Relaxed crystal structures

Ti4Ga2C3 (P-3m1), relaxed in r2SCAN:
{"group": "P-3m1", "cell": {"a": 3.079, "c": 13.826}, "sites": [["C", "1a", 0, 0, 0], ["Ti", "2d", "1/3", "2/3", 0.0864], ["C", "2d", "2/3", "1/3", 0.1845], ["Ti", "2c", 0, 0, 0.2594], ["Ga", "2d", "1/3", "2/3", 0.4206]]}

Ti4Hg4C3 (P-3m1), relaxed in r2SCAN:
{"group": "P-3m1", "cell": {"a": 3.142, "c": 19.478}, "sites": [["C", "1a", 0, 0, 0], ["Ti", "2d", "1/3", "2/3", 0.0604], ["C", "2d", "2/3", "1/3", 0.1304], ["Ti", "2c", 0, 0, 0.1814], ["Hg", "2d", "1/3", "2/3", 0.3005], ["Hg", "2d", "2/3", "1/3", 0.4323]]}

Ti4C3Bi2 (P-3m1), relaxed in r2SCAN:
{"group": "P-3m1", "cell": {"a": 3.181, "c": 16.126}, "sites": [["C", "1a", 0, 0, 0], ["Ti", "2d", "1/3", "2/3", 0.0728], ["C", "2d", "2/3", "1/3", 0.1559], ["Ti", "2c", 0, 0, 0.2187], ["Bi", "2d", "1/3", "2/3", 0.3701]]}

Ti4Pb2C3 (P-3m1), relaxed in r2SCAN:
{"group": "P-3m1", "cell": {"a": 3.15, "c": 16.168}, "sites": [["C", "1a", 0, 0, 0], ["Ti", "2d", "1/3", "2/3", 0.0729], ["C", "2d", "2/3", "1/3", 0.1566], ["Ti", "2c", 0, 0, 0.219], ["Pb", "2d", "1/3", "2/3", 0.3822]]}

Ti4Tl2C3 (P-3m1), relaxed in r2SCAN:
{"group": "P-3m1", "cell": {"a": 3.159, "c": 14.741}, "sites": [["C", "1a", 0, 0, 0], ["Ti", "2d", "1/3", "2/3", 0.0794], ["C", "2d", "2/3", "1/3", 0.1722], ["Ti", "2c", 0, 0, 0.2384], ["Tl", "2d", "1/3", "2/3", 0.4053]]}

Ti4Pb2C3 (R-3m), relaxed in r2SCAN:
{"group": "R-3m", "cell": {"a": 3.154, "c": 47.35}, "sites": [["C", "3a", 0, 0, 0], ["Ti", "6c", 0, 0, 0.3582], ["C", "6c", 0, 0, 0.7201], ["Ti", "6c", 0, 0, 0.0747], ["Pb", "6c", 0, 0, 0.4627]]}

Ti4GaC3Bi (R3m), relaxed in r2SCAN:
{"group": "R3m", "cell": {"a": 3.154, "c": 43.123}, "sites": [["C", "3a", 0, 0, 0], ["Ti", "3a", 0, 0, 0.3606], ["Ti", "3a", 0, 0, 0.6393], ["C", "3a", 0, 0, 0.725], ["C", "3a", 0, 0, 0.2748], ["Ti", "3a", 0, 0, 0.0823], ["Ti", "3a", 0, 0, 0.918], ["Ga", "3a", 0, 0, 0.4626], ["Bi", "3a", 0, 0, 0.5292]]}

Ti4GaC3Sb (R3m), relaxed in r2SCAN:
{"group": "R3m", "cell": {"a": 3.132, "c": 42.313}, "sites": [["C", "3a", 0, 0, 0], ["Ti", "3a", 0, 0, 0.3614], ["Ti", "3a", 0, 0, 0.6386], ["C", "3a", 0, 0, 0.7264], ["C", "3a", 0, 0, 0.2737], ["Ti", "3a", 0, 0, 0.0843], ["Ti", "3a", 0, 0, 0.9156], ["Ga", "3a", 0, 0, 0.466], ["Sb", "3a", 0, 0, 0.5297]]}

Ti4GaC3Te (R3m), relaxed in r2SCAN:
{"group": "R3m", "cell": {"a": 3.178, "c": 41.562}, "sites": [["C", "3a", 0, 0, 0], ["Ti", "3a", 0, 0, 0.3615], ["Ti", "3a", 0, 0, 0.6383], ["C", "3a", 0, 0, 0.7271], ["C", "3a", 0, 0, 0.273], ["Ti", "3a", 0, 0, 0.085], ["Ti", "3a", 0, 0, 0.915], ["Ga", "3a", 0, 0, 0.4667], ["Te", "3a", 0, 0, 0.532]]}

Ti6GaC5Sb (P3m1), relaxed in r2SCAN:
{"group": "P3m1", "cell": {"a": 3.111, "c": 19.093}, "sites": [["C", "1a", 0, 0, 0], ["Ti", "1b", "1/3", "2/3", 0.0639], ["C", "1c", "2/3", "1/3", 0.1302], ["Ti", "1a", 0, 0, 0.1909], ["C", "1b", "1/3", "2/3", 0.2624], ["Ti", "1c", "2/3", "1/3", 0.3172], ["Ga", "1a", 0, 0, 0.4244], ["Sb", "1a", 0, 0, 0.5661], ["Ti", "1b", "1/3", "2/3", 0.6824], ["C", "1c", "2/3", "1/3", 0.738], ["Ti", "1a", 0, 0, 0.8088], ["C", "1b", "1/3", "2/3", 0.8698], ["Ti", "1c", "2/3", "1/3", 0.9363]]}

Ti6GaC5Sb (P3m1), relaxed in PBEsol:
{"group": "P3m1", "cell": {"a": 3.086, "c": 18.964}, "sites": [["C", "1a", 0, 0, 0], ["Ti", "1b", "1/3", "2/3", 0.0638], ["C", "1c", "2/3", "1/3", 0.1296], ["Ti", "1a", 0, 0, 0.1906], ["C", "1b", "1/3", "2/3", 0.2613], ["Ti", "1c", "2/3", "1/3", 0.3165], ["Ga", "1a", 0, 0, 0.424], ["Sb", "1a", 0, 0, 0.5663], ["Ti", "1b", "1/3", "2/3", 0.6829], ["C", "1c", "2/3", "1/3", 0.7392], ["Ti", "1a", 0, 0, 0.8091], ["C", "1b", "1/3", "2/3", 0.8704], ["Ti", "1c", "2/3", "1/3", 0.9363]]}

Ti6GaC5Sb (P-3m1), relaxed in r2SCAN:
{"group": "P-3m1", "cell": {"a": 3.096, "c": 40.178}, "sites": [["Ga", "2c", 0, 0, 0.0307], ["Ti", "2d", "2/3", "1/3", 0.0849], ["C", "2d", "1/3", "2/3", 0.1109], ["Ti", "2c", 0, 0, 0.1449], ["C", "2d", "2/3", "1/3", 0.1739], ["Ti", "2d", "1/3", "2/3", 0.2055], ["C", "2c", 0, 0, 0.2359], ["Ti", "2d", "2/3", "1/3", 0.2663], ["C", "2d", "1/3", "2/3", 0.2979], ["Ti", "2c", 0, 0, 0.3269], ["C", "2d", "2/3", "1/3", 0.3607], ["Ti", "2d", "1/3", "2/3", 0.387], ["Sb", "2c", 0, 0, 0.4454]]}

Ti6GaC5Sb (P-6m2), relaxed in r2SCAN:
{"group": "P-6m2", "cell": {"a": 3.098, "c": 39.497}, "sites": [["Ga", "1a", 0, 0, 0], ["Ti", "2i", "2/3", "1/3", 0.055], ["C", "2h", "1/3", "2/3", 0.0817], ["Ti", "2g", 0, 0, 0.1162], ["C", "2i", "2/3", "1/3", 0.1457], ["Ti", "2h", "1/3", "2/3", 0.1778], ["C", "2g", 0, 0, 0.2087], ["Ti", "2i", "2/3", "1/3", 0.2396], ["C", "2h", "1/3", "2/3", 0.2718], ["Ti", "2g", 0, 0, 0.3013], ["C", "2i", "2/3", "1/3", 0.3357], ["Ti", "2h", "1/3", "2/3", 0.3625], ["Sb", "2g", 0, 0, 0.4209], ["Ga", "1b", 0, 0, 0.5]]}

Ti6GaC5Sb (P21/m), relaxed in r2SCAN:
{"group": "P2_1/m", "cell": {"a": 5.37, "b": 3.107, "c": 19.085, "beta": 90.03}, "sites": [["C", "2e", 0.2499, 0.25, 0], ["Ti", "2e", 0.5834, 0.25, 0.064], ["C", "2e", 0.917, 0.25, 0.1305], ["Ti", "2e", 0.2503, 0.25, 0.1915], ["C", "2e", 0.5843, 0.25, 0.2624], ["Ti", "2e", 0.9178, 0.25, 0.3184], ["Ga", "2e", 0.2522, 0.25, 0.4256], ["Sb", "2e", 0.2531, 0.25, 0.5661], ["Ti", "2e", 0.5829, 0.25, 0.6821], ["C", "2e", 0.9164, 0.25, 0.7375], ["Ti", "2e", 0.2495, 0.25, 0.8085], ["C", "2e", 0.5831, 0.25, 0.8697], ["Ti", "2e", 0.9165, 0.25, 0.9361]]}
